Relaxed structures from a DFT study of gaseous IrCl2Br; name: bromodichloroiridium

They can include metastable forms and fragments. An ion may have rearranged or come apart. Learned potentials proposed many of the starting structures.

The neutral form of IrCl2Br (1 Br, 2 Cl and 1 Ir atoms, triplet), relaxed in ωB97X-D3(BJ):
4
pbc="F F F"
Ir 0.067 0.279 0.184
Cl 2.093 -0.103 0.9
Cl -1.769 1.438 -0.026
Br -0.39 -1.615 -1.059

The cation of IrCl2Br (1 Br, 2 Cl and 1 Ir atoms, charge +1, quartet), relaxed in ωB97X-D3(BJ):
4
pbc="F F F"
Ir 0.054 0.228 0.142
Cl 2.04 -0.031 0.913
Cl -1.711 1.437 -0.04
Br -0.383 -1.634 -1.015

The anion of IrCl2Br (1 Br, 2 Cl and 1 Ir atoms, charge -1, doublet), relaxed in ωB97X-D3(BJ):
4
pbc="F F F"
Ir 0.091 0.397 0.258
Cl 2.184 -0.237 0.877
Cl -1.915 1.394 -0.122
Br -0.359 -1.555 -1.013
